Relaxed surfaces of CeTaNb2C4 (R-3m)

Miller indices refer to the conventional cell with roughly a = 3.2 Å, c = 32.6 Å. A slab's termination, or an adsorbate's site, needn't be the most stable one. Unless it was free, the lattice is the bulk crystal's, which may come from another functional.

A (01-18) slab (20 C, 5 Ce, 10 Nb and 5 Ta atoms), relaxed in r2SCAN:
40
Lattice="3.222 0 0 0 13.2725 0 0 0 25.1946" pbc="T T F"
Ce 1.611 5.594 7.744
C 0 3.558 7.822
C 0 0.384 7.951
Nb 1.611 1.978 8.029
C 0 7.465 8.057
C 0 10.558 8.091
Ta 1.611 12.118 8.218
Nb 1.611 9.021 8.281
C 1.611 1.989 10.08
Nb 0 0.441 10.285
Ce 0 3.951 10.261
C 1.611 5.837 10.318
C 1.611 12.117 10.272
Nb 0 7.32 10.352
C 1.611 8.997 10.353
Ta 0 10.575 10.411
C 0 0.403 12.479
Nb 1.611 12.141 12.524
Ce 1.611 2.322 12.597
C 0 7.4 12.59
Ta 1.611 8.958 12.597
C 0 10.517 12.605
C 0 4.241 12.716
Nb 1.611 5.776 12.67
Ta 0 7.342 14.784
C 1.611 8.92 14.842
Nb 0 10.597 14.843
Ce 0 0.694 14.934
Nb 0 4.203 14.91
C 1.611 5.799 14.923
C 1.611 12.08 14.877
C 1.611 2.655 15.115
Nb 1.611 8.895 16.913
Ta 1.611 5.799 16.977
C 0 7.359 17.103
C 0 10.452 17.138
Nb 1.611 2.666 17.166
C 0 4.26 17.244
C 0 1.086 17.372
Ce 1.611 12.323 17.45

A (01-15) slab (32 C, 8 Ce, 16 Nb and 8 Ta atoms), relaxed in r2SCAN:
64
Lattice="6.4441 0 0 1.611 11.934 0 0 0 25.8591" pbc="T T F"
Ce 1.614 11.211 7.179
C 3.106 9.814 7.914
C 6.563 9.818 7.917
Nb 4.832 8.419 8.522
Nb 1.611 8.365 8.576
C 3.234 6.891 8.794
C 6.432 6.893 8.796
Ta 1.609 5.441 9.341
Ta 4.835 5.466 9.342
C 3.222 3.924 9.472
C 6.443 3.935 9.459
C 6.447 0.879 9.799
Nb 1.616 2.455 9.936
Nb 4.828 2.469 9.934
C 3.219 0.947 10.067
Ce 3.264 10.993 10.127
Ce 6.401 10.999 10.122
C 1.611 8.965 10.544
C 4.833 8.961 10.489
Nb 3.227 7.478 11.059
Nb 6.439 7.473 11.062
C 1.61 5.888 11.334
C 4.835 5.895 11.345
Ta 3.224 4.39 11.763
Ta 6.443 4.373 11.761
C 1.608 2.82 11.949
C 4.836 2.821 11.949
Nb 3.222 1.211 12.335
Nb 6.444 1.198 12.364
C 3.219 11.648 12.597
C 6.447 11.646 12.596
Ce 1.611 9.754 12.936
Ce 4.833 9.764 12.923
C 3.225 7.87 13.262
C 6.441 7.873 13.263
Nb 1.611 6.374 13.524
Nb 4.833 6.386 13.495
C 3.225 4.765 13.91
C 6.441 4.764 13.91
Ta 1.609 3.194 14.096
Ta 4.834 3.211 14.098
C 3.223 1.697 14.525
C 6.442 1.689 14.514
Nb 1.606 0.106 14.8
Nb 4.838 0.111 14.797
C 4.834 10.553 15.315
C 1.611 10.558 15.37
Ce 3.18 8.525 15.732
Ce 6.487 8.52 15.737
C 1.614 6.638 15.792
Nb 3.217 5.129 15.923
Nb 6.449 5.115 15.925
C 4.83 6.705 16.06
C 4.834 3.649 16.401
C 1.611 3.661 16.387
Ta 3.224 2.144 16.519
Ta 6.442 2.119 16.517
C 1.599 0.694 17.065
C 4.845 0.692 17.063
Nb 1.612 11.1 17.337
Nb 4.833 11.154 17.283
C 3.338 9.704 17.945
C 6.325 9.7 17.942
Ce 4.83 8.308 18.68

A (0 1 -1 11) slab (48 C, 12 Ce, 24 Nb and 12 Ta atoms), relaxed in r2SCAN:
96
Lattice="6.4441 0 0 1.611 15.0157 0 0 0 27.8342" pbc="T T F"
Ce 6.446 0.638 7.707
C 1.533 2.1 8.266
C 4.914 2.096 8.271
Nb 3.223 3.456 8.661
Nb 6.445 3.623 8.728
C 1.618 5.063 8.739
C 4.828 5.066 8.725
C 1.61 8.102 9.042
Ta 3.224 6.537 9.089
Ta 6.446 6.597 9.103
C 4.837 8.101 9.052
C 4.836 11.196 9.331
Nb 3.224 9.633 9.353
Nb 6.444 9.656 9.354
C 1.608 11.221 9.363
Ce 3.265 13.157 9.626
Ce 6.402 13.168 9.629
C 6.445 0.021 10.06
C 3.222 0.011 10.232
Nb 1.658 1.492 10.428
Nb 4.785 1.492 10.418
C 3.223 3.138 10.716
C 6.444 3.171 10.748
Ta 1.633 4.704 11.024
Ta 4.818 4.697 11.041
C 3.224 6.241 11.128
C 6.445 6.243 11.134
Nb 1.614 7.809 11.378
Nb 4.829 7.808 11.371
C 3.222 9.363 11.391
C 6.445 9.366 11.395
Ce 1.614 11.281 11.849
Ce 4.832 11.276 11.855
C 3.224 13.125 12.197
C 6.444 13.13 12.188
Nb 1.61 14.66 12.329
Nb 4.833 14.615 12.431
C 1.603 1.221 12.689
C 4.842 1.22 12.695
Ta 3.218 2.743 12.909
Ta 6.451 2.776 12.924
C 1.611 4.283 13.184
C 4.834 4.285 13.183
Nb 3.22 5.891 13.358
Nb 6.449 5.909 13.369
C 1.61 7.426 13.533
C 4.837 7.427 13.532
Ce 3.224 9.309 13.913
Ce 6.442 9.315 13.921
C 1.612 11.198 14.301
C 4.829 11.197 14.302
Nb 3.218 12.715 14.465
Nb 6.446 12.733 14.476
C 1.611 14.341 14.65
C 4.833 14.339 14.651
Ta 1.604 0.832 14.91
Ta 4.837 0.865 14.925
C 3.213 2.388 15.14
C 6.452 2.387 15.145
Nb 4.833 4.009 15.403
Nb 1.612 3.964 15.505
C 3.222 5.494 15.646
C 6.442 5.499 15.637
Ce 1.608 7.343 15.985
Ce 4.834 7.348 15.979
C 3.221 9.257 16.439
C 6.444 9.261 16.443
Nb 1.608 10.815 16.456
Nb 4.837 10.816 16.463
C 3.221 12.381 16.7
C 6.442 12.383 16.706
Ta 1.589 13.92 16.81
Ta 4.848 13.927 16.794
C 1.611 0.437 17.086
C 4.832 0.47 17.118
Nb 3.27 2.116 17.416
Nb 6.397 2.116 17.406
C 4.833 3.597 17.602
C 1.61 3.587 17.775
Ce 3.264 5.456 18.205
Ce 6.401 5.467 18.208
C 1.614 7.402 18.472
C 4.83 7.428 18.503
Nb 3.222 8.967 18.48
Nb 6.442 8.991 18.481
Ta 3.22 12.027 18.731
Ta 6.442 12.087 18.745
C 1.612 10.521 18.792
C 4.829 10.523 18.782
C 1.604 13.561 19.095
C 4.839 13.558 19.109
Nb 3.221 15.001 19.106
Nb 4.832 0.153 19.173
C 3.142 1.512 19.563
C 6.522 1.508 19.568
Ce 1.609 2.97 20.128
